Relaxed structures: Al0.5625Ga0.4375As/Al0.625Ga0.375As on GaAs(001)

Each layer is strained to the substrate's lattice, and an alloy is one quasirandom cell.

A superlattice of the two layers (30 Al, 48 As and 18 Ga atoms), relaxed in r2SCAN:
96
Lattice="7.9917 0 0 0 7.9917 0 0 0 34.0065" pbc="T T T"
Al 0.002 3.998 0.704
Ga 3.996 3.997 0.71
Al 0.001 7.99 0.71
Al 3.995 7.99 0.714
As 1.997 0.003 2.126
As 5.994 0 2.124
As 1.995 3.993 2.123
As 5.997 3.995 2.122
Al 2 2 3.543
Ga 5.993 2 3.544
Ga 1.999 5.99 3.54
Ga 5.992 5.99 3.542
As 0.002 1.997 4.959
As 3.995 1.995 4.96
As 0 5.996 4.958
As 3.996 5.997 4.959
Al 3.997 0 6.378
Al 7.99 0 6.378
Ga 3.997 3.997 6.372
Ga 7.99 3.998 6.372
As 1.999 0.001 7.791
As 5.993 0.001 7.792
As 1.998 3.995 7.792
As 5.994 3.993 7.793
Al 1.998 1.998 9.208
Al 5.994 1.997 9.213
Al 1.997 5.993 9.204
Ga 5.993 5.991 9.208
As 0.001 1.998 10.627
As 3.995 1.996 10.625
As 0.002 5.994 10.626
As 3.993 5.996 10.625
Al 3.997 0 12.046
Al 0 3.998 12.039
Ga 3.997 3.998 12.044
Al 0 7.991 12.044
As 1.999 0.002 13.458
As 5.993 0 13.458
As 1.995 3.995 13.458
As 5.997 3.996 13.458
Al 1.999 1.999 14.875
Ga 5.992 1.999 14.878
Ga 1.999 5.992 14.875
Ga 5.992 5.992 14.877
As 0.003 1.999 16.293
As 3.993 1.995 16.294
As 0 5.994 16.296
As 3.996 5.997 16.296
Al 3.998 0.001 17.715
Al 7.99 0.001 17.708
Ga 3.997 3.996 17.708
Al 7.99 3.995 17.706
As 1.997 0 19.128
As 1.995 3.996 19.128
As 5.995 3.997 19.129
As 5.995 7.991 19.13
Al 1.998 1.999 20.545
Al 5.993 1.999 20.544
Al 1.998 5.993 20.545
Al 5.993 5.992 20.546
As 3.997 1.998 21.958
As 7.991 1.996 21.959
As -0.001 5.995 21.959
As 3.996 5.994 21.959
Al 0.003 0 23.378
Ga 3.997 0 23.381
Ga 0 3.996 23.378
Ga 3.995 3.996 23.378
As 1.997 0 24.797
As 5.997 0 24.794
As 1.998 3.996 24.796
As 5.993 3.996 24.795
Al 1.998 1.998 26.207
Ga 5.992 1.998 26.213
Al 1.998 5.993 26.207
Ga 5.992 5.993 26.213
As 0.003 1.997 27.628
As 3.992 1.996 27.628
As 0.003 5.994 27.628
As 3.992 5.996 27.628
Al 4 0 29.048
Al 7.989 0 29.044
Ga 3.998 3.996 29.045
Al 7.988 3.996 29.04
As 1.999 0 30.461
As 5.994 0 30.465
As 1.994 3.996 30.462
As 5.997 3.995 30.465
Al 1.999 1.999 31.88
Al 5.993 1.999 31.881
Al 1.999 5.993 31.879
Al 5.993 5.993 31.88
As 0 1.998 33.297
As 3.995 1.994 33.298
As 3.996 5.997 33.296
As 7.991 5.994 33.295
